Relaxed structures: R-3c LaCuO3(01-12) on Ibam Na3AgO2(001)

2 cells of LaCuO3(01-12) on 1 of Na3AgO2(001), with [2-1-10] along [100]; the film is strained by −0.2% and −1.3% in the plane and +1.0% along its normal. The learned potential PET-MAD placed the film on the substrate, for up to three pairs of terminations. DFT then relaxed up to 6 Å on each side of the interface, with the rest of the substrate held and the rest of the film rigid, and the same atoms of each slab alone.

The interface (16 Ag, 12 Cu, 12 La, 48 Na and 68 O atoms), relaxed in r2SCAN+rVV10:
156
Lattice="5.3975 0 0 0 10.7751 0 0 0 48" pbc="T T F"
Na 2.694 5.378 6.927
Na 4.886 2.129 7.064
Na 0.509 8.637 7.063
O 3.953 3.946 8.144
Ag 5.396 5.383 8.094
O 1.44 6.82 8.142
Ag 2.698 10.773 8.055
O 1.22 1.415 8.227
O 4.177 9.36 8.228
Na 2.716 2.579 9.483
Na 2.684 8.188 9.479
Na 0.001 -0.001 9.565
Na 0.059 2.81 9.666
Na 2.7 5.384 9.672
Na 5.339 7.962 9.667
O 4.175 1.472 11.035
O 1.221 9.299 11.033
Ag 2.699 10.772 11.021
O 1.499 3.943 11.053
Ag 0 5.388 11.056
O 3.898 6.83 11.053
Na 0 0 12.494
Na 2.699 2.587 12.494
Na 0 2.801 12.494
Na 2.699 5.388 12.494
Na 0 7.974 12.494
Na 2.699 8.189 12.494
Ag 2.699 0 13.952
O 1.212 1.462 13.952
O 3.911 3.925 13.952
Ag 0 5.388 13.952
O 1.487 6.85 13.952
O 4.186 9.313 13.952
Na 0 0 15.41
Na 2.699 2.587 15.41
Na 0 2.801 15.41
Na 2.699 5.388 15.41
Na 0 7.974 15.41
Na 2.699 8.189 15.41
Ag 2.699 0 16.868
O 4.186 1.462 16.868
O 1.487 3.925 16.868
Ag 0 5.388 16.868
O 3.911 6.85 16.868
O 1.212 9.313 16.868
Na 0 0 18.326
Na 2.699 2.587 18.326
Na 0 2.801 18.326
Na 2.699 5.388 18.326
Na 0 7.974 18.326
Na 2.699 8.189 18.326
Ag 2.699 0 19.784
O 1.212 1.462 19.784
O 3.911 3.925 19.784
Ag 0 5.388 19.784
O 1.487 6.85 19.784
O 4.186 9.313 19.784
Na 0 0 21.242
Na 2.699 2.587 21.242
Na 0 2.801 21.242
Na 2.699 5.388 21.242
Na 0 7.974 21.242
Na 2.699 8.189 21.242
Ag 2.699 0 22.7
O 4.186 1.462 22.7
O 1.487 3.925 22.7
Ag 0 5.388 22.7
O 3.911 6.85 22.7
O 1.212 9.313 22.7
Na 0 0 24.158
Na 2.699 2.587 24.158
Na 0 2.801 24.158
Na 2.699 5.388 24.158
Na 0 7.974 24.158
Na 2.699 8.189 24.158
O 4.166 9.341 25.514
Ag 2.678 0.022 25.572
O 1.197 1.48 25.567
O 3.93 3.95 25.611
O 1.489 6.824 25.583
Ag 0.02 5.374 25.708
Na 5.347 0.045 26.963
Na 2.629 2.652 26.989
Na 0.011 8.008 27.022
Na 2.749 8.193 26.967
Na 2.756 5.422 27.167
Na 5.307 2.811 27.258
O 1.206 9.325 28.212
O 4.019 1.379 28.331
O 1.446 4.05 28.337
O 4.004 6.908 28.35
Ag 2.596 10.735 28.378
Ag 0.06 5.512 28.592
Na 2.282 7.729 29.709
Na 5.078 10.294 29.734
Na 2.28 2.435 29.784
O 0.695 6.153 30.549
Cu 2.14 4.95 31.048
Cu 4.884 7.585 31.042
O 0.843 0.898 31.147
Cu 4.891 2.266 31.11
Cu 2.227 10.334 31.122
O 0.865 3.562 31.326
O 3.518 3.611 31.336
O 0.912 8.885 31.266
O 3.631 9.028 31.272
O 3.552 0.933 31.363
O 3.415 6.354 31.359
La 4.835 4.919 32.938
La 2.178 2.241 33.032
La 4.924 10.33 33.003
O 5.09 7.564 33.146
La 2.226 7.672 33.07
O 5.022 2.245 33.193
O 1.971 5.086 33.156
O 2.072 10.368 33.171
O 3.382 3.5 34.914
O 3.7 6.175 34.942
O 3.429 8.867 34.927
O 3.714 0.783 34.964
Cu 2.189 5 35.041
Cu 4.908 7.653 35.043
Cu 4.885 2.291 35.057
Cu 2.222 10.373 35.055
O 0.985 1.077 35.226
O 0.711 3.769 35.217
O 0.738 9.15 35.208
O 0.992 6.473 35.271
La 2.204 2.335 36.898
La 4.904 5.029 36.9
La 2.204 7.723 36.898
La 4.904 10.417 36.9
O 4.695 2.297 36.984
O 2.423 5.02 36.979
O 4.695 7.684 36.984
O 2.423 10.408 36.979
O 0.729 0.855 38.828
O 0.987 3.554 38.811
O 0.729 6.242 38.828
O 0.987 8.941 38.811
Cu 2.224 5.038 38.948
Cu 2.224 10.426 38.948
Cu 4.888 2.341 38.95
Cu 4.888 7.728 38.95
O 3.413 1.132 39.139
O 3.703 3.832 39.113
O 3.413 6.52 39.139
O 3.703 9.22 39.113
La 2.108 2.446 40.659
La 5.003 5.121 40.656
La 2.108 7.834 40.659
La 5.003 10.509 40.656
O 5.156 2.278 41.082
O 1.952 4.933 41.095
O 5.156 7.665 41.082
O 1.952 10.32 41.095

The slab of Ibam Na3AgO2(001) alone (16 Ag, 48 Na and 32 O atoms), relaxed in r2SCAN+rVV10:
96
Lattice="5.3975 0 0 0 10.7751 0 0 0 35.84" pbc="T T F"
Na 2.694 5.378 6.524
Na 4.886 2.129 6.662
Na 0.509 8.637 6.661
O 3.953 3.946 7.741
Ag 5.396 5.383 7.691
O 1.44 6.82 7.739
Ag 2.698 10.773 7.652
O 1.22 1.415 7.824
O 4.177 9.36 7.826
Na 2.716 2.579 9.08
Na 2.684 8.188 9.076
Na 0.001 -0.001 9.162
Na 0.059 2.81 9.263
Na 2.7 5.384 9.269
Na 5.339 7.962 9.264
O 4.175 1.472 10.632
O 1.499 3.943 10.65
O 1.221 9.299 10.631
Ag 2.699 10.772 10.618
Ag 0 5.388 10.654
O 3.898 6.83 10.651
Na 0 0 12.092
Na 2.699 2.587 12.092
Na 0 2.801 12.092
Na 2.699 5.388 12.092
Na 0 7.974 12.092
Na 2.699 8.189 12.092
Ag 2.699 0 13.55
O 1.212 1.462 13.55
O 3.911 3.925 13.55
Ag 0 5.388 13.55
O 1.487 6.85 13.55
O 4.186 9.313 13.55
Na 0 0 15.008
Na 2.699 2.587 15.008
Na 0 2.801 15.008
Na 2.699 5.388 15.008
Na 0 7.974 15.008
Na 2.699 8.189 15.008
Ag 2.699 0 16.466
O 4.186 1.462 16.466
O 1.487 3.925 16.466
Ag 0 5.388 16.466
O 3.911 6.85 16.466
O 1.212 9.313 16.466
Na 0 0 17.924
Na 2.699 2.587 17.924
Na 0 2.801 17.924
Na 2.699 5.388 17.924
Na 0 7.974 17.924
Na 2.699 8.189 17.924
Ag 2.699 0 19.381
O 1.212 1.462 19.381
O 3.911 3.925 19.381
Ag 0 5.388 19.381
O 1.487 6.85 19.381
O 4.186 9.313 19.381
Na 0 0 20.84
Na 2.699 2.587 20.84
Na 0 2.801 20.84
Na 2.699 5.388 20.84
Na 0 7.974 20.84
Na 2.699 8.189 20.84
Ag 2.699 0 22.298
O 4.186 1.462 22.298
O 1.487 3.925 22.298
Ag 0 5.388 22.298
O 3.911 6.85 22.298
O 1.212 9.313 22.298
Na 0 0 23.756
Na 2.699 2.587 23.756
Na 0 2.801 23.756
Na 2.699 5.388 23.756
Na 0 7.974 23.756
Na 2.699 8.189 23.756
Ag 2.697 0.001 25.201
O 1.196 1.444 25.211
O 3.917 3.908 25.231
Ag 0 5.388 25.238
O 1.479 6.868 25.231
O 4.198 9.333 25.21
Na 5.394 0.002 26.583
Na 2.634 2.571 26.602
Na 2.757 8.211 26.604
Na 2.698 5.39 26.7
Na 5.38 2.813 26.784
Na 0.011 7.963 26.78
O 4.126 1.44 28.142
O 1.472 3.983 28.055
O 3.919 6.799 28.058
O 1.26 9.335 28.142
Ag 2.691 0.002 28.193
Ag 5.394 5.391 28.223
Na 3.219 3.28 29.181
Na 2.165 7.492 29.179
Na 5.385 10.767 29.323

The strained slab of R-3c LaCuO3(01-12) alone (12 Cu, 12 La and 36 O atoms), relaxed in r2SCAN+rVV10:
60
Lattice="5.3975 0 0 0 10.7751 0 0 0 23.04" pbc="T T F"
Cu 4.913 2.274 6.526
Cu 2.206 4.968 6.525
Cu 4.913 7.662 6.526
Cu 2.207 10.355 6.524
O 0.843 0.91 6.728
O 0.879 3.603 6.724
O 0.843 6.297 6.728
O 0.879 8.991 6.724
O 3.549 0.938 6.783
O 3.569 3.632 6.78
O 3.549 6.326 6.783
O 3.569 9.02 6.78
La 2.207 2.272 8.358
La 4.911 4.965 8.357
La 2.207 7.659 8.358
La 4.911 10.352 8.357
O 5.016 2.299 8.641
O 2.102 4.978 8.641
O 5.016 7.686 8.641
O 2.102 10.365 8.641
O 3.717 0.792 10.413
O 3.401 3.485 10.432
O 3.717 6.179 10.413
O 3.401 8.873 10.432
Cu 4.897 2.295 10.491
Cu 2.22 4.99 10.49
Cu 4.897 7.682 10.491
Cu 2.22 10.377 10.49
O 0.983 1.075 10.671
O 0.737 3.767 10.687
O 0.983 6.463 10.671
O 0.737 9.154 10.687
La 2.204 2.333 12.333
La 4.903 5.028 12.335
La 2.204 7.721 12.333
La 4.903 10.416 12.335
O 4.694 2.296 12.419
O 2.423 5.019 12.413
O 4.694 7.683 12.419
O 2.423 10.407 12.413
O 0.987 3.552 14.246
O 0.987 8.94 14.246
O 0.728 0.854 14.263
O 0.728 6.241 14.263
Cu 4.888 2.339 14.385
Cu 2.224 5.037 14.382
Cu 4.888 7.727 14.385
Cu 2.224 10.424 14.382
O 3.702 3.831 14.548
O 3.702 9.218 14.548
O 3.413 1.131 14.574
O 3.413 6.518 14.574
La 2.108 2.445 16.094
La 5.003 5.12 16.09
La 2.108 7.832 16.094
La 5.003 10.507 16.09
O 5.156 2.276 16.517
O 1.952 4.931 16.53
O 5.156 7.664 16.517
O 1.952 10.319 16.53

The interface (16 Ag, 12 Cu, 12 La, 48 Na and 68 O atoms), relaxed in r2SCAN+rVV10:
156
Lattice="5.3975 0 0 0 10.7751 0 0 0 48" pbc="T T F"
Na 2.694 5.378 6.932
Na 4.886 2.129 7.07
Na 0.509 8.637 7.069
O 3.953 3.946 8.15
Ag 5.396 5.383 8.1
O 1.44 6.82 8.148
Ag 2.698 10.773 8.06
O 1.22 1.415 8.233
O 4.177 9.36 8.234
Na 2.716 2.579 9.488
Na 2.684 8.188 9.485
Na 0.001 -0.001 9.571
Na 0.059 2.81 9.671
Na 2.7 5.384 9.677
Na 5.339 7.962 9.673
O 4.175 1.472 11.041
O 1.221 9.299 11.039
Ag 2.699 10.772 11.027
O 1.499 3.943 11.058
Ag 0 5.388 11.062
O 3.898 6.83 11.059
Na 0 0 12.5
Na 2.699 2.587 12.5
Na 0 2.801 12.5
Na 2.699 5.388 12.5
Na 0 7.974 12.5
Na 2.699 8.189 12.5
Ag 2.699 0 13.958
O 1.212 1.462 13.958
O 3.911 3.925 13.958
Ag 0 5.388 13.958
O 1.487 6.85 13.958
O 4.186 9.313 13.958
Na 0 0 15.416
Na 2.699 2.587 15.416
Na 0 2.801 15.416
Na 2.699 5.388 15.416
Na 0 7.974 15.416
Na 2.699 8.189 15.416
Ag 2.699 0 16.874
O 4.186 1.462 16.874
O 1.487 3.925 16.874
Ag 0 5.388 16.874
O 3.911 6.85 16.874
O 1.212 9.313 16.874
Na 0 0 18.332
Na 2.699 2.587 18.332
Na 0 2.801 18.332
Na 2.699 5.388 18.332
Na 0 7.974 18.332
Na 2.699 8.189 18.332
Ag 2.699 0 19.79
O 1.212 1.462 19.79
O 3.911 3.925 19.79
Ag 0 5.388 19.79
O 1.487 6.85 19.79
O 4.186 9.313 19.79
Na 0 0 21.248
Na 2.699 2.587 21.248
Na 0 2.801 21.248
Na 2.699 5.388 21.248
Na 0 7.974 21.248
Na 2.699 8.189 21.248
Ag 2.699 0 22.706
O 4.186 1.462 22.706
O 1.487 3.925 22.706
Ag 0 5.388 22.706
O 3.911 6.85 22.706
O 1.212 9.313 22.706
Na 0 0 24.164
Na 2.699 2.587 24.164
Na 0 2.801 24.164
Na 2.699 5.388 24.164
Na 0 7.974 24.164
Na 2.699 8.189 24.164
O 1.202 1.423 25.607
O 3.898 3.945 25.591
Ag 5.39 5.433 25.632
O 4.229 9.311 25.639
Ag 2.719 10.754 25.632
O 1.495 6.882 25.695
Na 5.371 2.831 26.926
Na 2.701 2.468 26.96
Na 2.777 8.263 27.037
Na 2.703 5.363 27.058
Na 0.058 10.693 27.188
Na 5.367 7.998 27.288
O 1.462 3.81 28.423
O 4.195 1.568 28.529
Ag 0.057 5.304 28.538
O 3.952 6.692 28.618
O 1.352 9.312 28.654
Ag 2.915 10.692 28.654
Na 0.884 1.756 29.172
Na 3.491 3.595 29.212
Na 1.927 7.259 29.213
O 1.487 1.314 31.142
O 1.396 6.563 31.128
O 3.766 9.609 31.053
O 3.885 4.155 31.208
La 1.339 9.552 31.432
La 4.024 6.734 31.497
La 3.92 1.318 31.597
La 1.322 4.137 31.644
O 0.015 8.181 32.954
O 5.285 0.069 33.116
O 5.39 2.765 33.107
O 5.273 5.492 33.184
Cu 1.293 6.781 33.237
O 2.729 8.031 33.195
Cu 3.999 9.441 33.206
Cu 1.281 1.367 33.269
O 2.686 2.661 33.318
Cu 3.992 4.068 33.277
O 2.59 10.738 33.347
O 2.571 5.356 33.384
O 1.105 1.368 35.244
O 4.166 4.013 35.234
O 1.115 6.813 35.225
O 4.168 9.382 35.222
La 3.99 1.391 35.321
La 1.286 4.086 35.333
La 3.984 6.787 35.304
La 1.291 9.475 35.3
O 2.787 0.143 36.962
O 2.487 2.836 36.977
O 2.787 5.53 36.962
O 2.487 8.224 36.977
Cu 1.279 1.336 37.168
Cu 3.993 4.03 37.168
O 0.13 5.187 37.234
Cu 1.279 6.724 37.168
Cu 3.993 9.417 37.168
O 0.13 10.575 37.234
O 5.147 2.497 37.258
O 5.147 7.884 37.258
O 1.413 1.32 39.016
O 3.86 4.028 39.017
O 1.413 6.707 39.016
O 3.86 9.416 39.017
La 3.979 1.305 39.257
La 1.282 3.999 39.255
La 3.979 6.692 39.257
La 1.282 9.386 39.255
O 2.66 2.632 40.932
O 5.348 2.669 40.852
O 2.614 5.328 40.935
O 5.322 5.364 40.853
O 2.66 8.02 40.932
O 5.348 8.057 40.852
O 2.614 10.716 40.935
O 5.322 10.752 40.853
Cu 1.289 1.31 41.134
Cu 3.985 4.003 41.134
Cu 1.289 6.697 41.134
Cu 3.985 9.39 41.134

The strained slab of R-3c LaCuO3(01-12) alone (12 Cu, 12 La and 36 O atoms), relaxed in r2SCAN+rVV10:
60
Lattice="5.3975 0 0 0 10.7751 0 0 0 23.04" pbc="T T F"
O 1.528 1.304 6.478
O 3.758 4.046 6.489
O 1.528 6.691 6.479
O 3.759 9.433 6.491
La 3.903 1.445 6.944
La 1.379 4.158 6.94
La 3.903 6.832 6.944
La 1.378 9.546 6.942
O 0.051 2.843 8.445
O 0.051 8.23 8.446
O 5.23 0.152 8.47
O 5.23 5.539 8.47
Cu 1.279 1.391 8.625
Cu 4.001 4.082 8.623
Cu 1.279 6.778 8.626
Cu 4 9.47 8.623
O 2.735 2.634 8.715
O 2.544 5.33 8.734
O 2.735 8.021 8.715
O 2.544 10.718 8.734
O 1.098 1.378 10.62
O 4.176 4.042 10.616
O 1.098 6.765 10.62
O 4.176 9.43 10.615
La 3.991 1.393 10.703
La 1.288 4.084 10.702
La 3.991 6.781 10.703
La 1.288 9.472 10.702
O 2.787 0.149 12.347
O 2.787 5.536 12.347
O 2.487 2.842 12.363
O 2.487 8.23 12.363
Cu 1.278 1.342 12.553
O 5.147 2.503 12.643
Cu 3.993 4.036 12.553
O 0.129 5.193 12.62
Cu 1.278 6.73 12.553
O 5.147 7.89 12.643
Cu 3.993 9.423 12.553
O 0.129 10.581 12.62
O 1.413 1.326 14.402
O 3.86 4.034 14.402
O 1.413 6.713 14.402
O 3.86 9.422 14.402
La 3.979 1.311 14.643
La 1.282 4.005 14.64
La 3.979 6.699 14.643
La 1.282 9.392 14.64
O 5.347 2.675 16.237
O 5.322 5.37 16.239
O 5.347 8.063 16.237
O 5.322 10.758 16.239
O 2.659 2.639 16.317
O 2.614 5.334 16.32
O 2.659 8.026 16.317
O 2.614 10.722 16.32
Cu 1.288 1.315 16.519
Cu 3.985 4.009 16.519
Cu 1.288 6.703 16.519
Cu 3.985 9.396 16.519
